Relaxed structures from a DFT study of the aqueous cleavage of the Ga-N bond of GaCl2(H2O)-NH2 (a cluster model of GaN) by HBr; 3 further explicit waters, its parts already together

They can include metastable forms and fragments. Learned potentials proposed many of the starting structures.

The reactants' complex (1 Br, 2 Cl, 1 Ga, 11 H, 1 N and 4 O atoms, singlet), relaxed in B3LYP-D4 in a continuum of water:
20
pbc="F F F"
O 0.649 1.112 -1.128
Ga 1.283 -0.608 -1.641
Cl 0.446 -1.107 -3.598
Cl 3.469 -0.568 -1.564
N 0.593 -1.851 -0.268
Br -2.701 -1.266 0.441
O -1.907 1.309 -1.423
O -0.548 -0.014 2.646
O 1.167 1.601 1.321
H -0.357 1.238 -1.25
H 0.864 1.355 -0.149
H 1.037 -1.677 0.642
H -0.433 -1.74 -0.131
H 0.772 -2.831 -0.514
H -2.252 0.575 -0.859
H -2.282 2.12 -1.045
H -0.108 -0.774 3.06
H -1.205 -0.41 2.029
H 0.542 1.025 1.838
H 0.972 2.511 1.593

The products' complex (1 Br, 2 Cl, 1 Ga, 11 H, 1 N and 4 O atoms, singlet), relaxed in B3LYP-D4 in a continuum of water:
20
pbc="F F F"
O 1.854 0.117 -0.131
Ga 1.701 -0.351 -1.927
Cl 2.589 -2.358 -2.272
Cl -0.479 -0.418 -2.338
N -2.038 -1.142 0.77
Br 2.76 1.268 -3.298
O -2.131 1.645 0.54
O 0.616 -1.743 1.405
O 0.482 2.4 0.401
H 2.78 0.221 0.143
H -2.324 -1.57 -0.116
H -2.096 -0.095 0.69
H -1.05 -1.423 0.995
H -2.666 -1.465 1.513
H -1.189 1.958 0.494
H -2.501 2.072 1.328
H 0.911 -2.61 1.088
H 1.119 -1.085 0.857
H 1.009 1.584 0.202
H 0.653 2.996 -0.345

An intermediate (1 Br, 2 Cl, 1 Ga, 11 H, 1 N and 4 O atoms, singlet), relaxed in B3LYP-D4 in a continuum of water:
20
pbc="F F F"
O -2.215 -0.229 1.607
Ga 2.606 0.105 0.29
Cl 2.49 1.255 -1.604
Cl 1.37 1.044 1.853
N 1.83 -1.681 -0.083
Br 4.841 -0.195 0.961
O -2.047 2.267 0.441
O -0.946 -1.293 -0.604
O -0.885 1.144 -1.784
H -1.765 -0.708 0.869
H -1.606 -0.298 2.358
H -0.947 -0.448 -1.129
H 1.931 -2.306 0.725
H 2.295 -2.135 -0.877
H -2.945 2.599 0.286
H -2.167 1.415 0.931
H -1.429 -1.941 -1.139
H 0.811 -1.61 -0.303
H 0.061 1.372 -1.773
H -1.282 1.642 -1.027
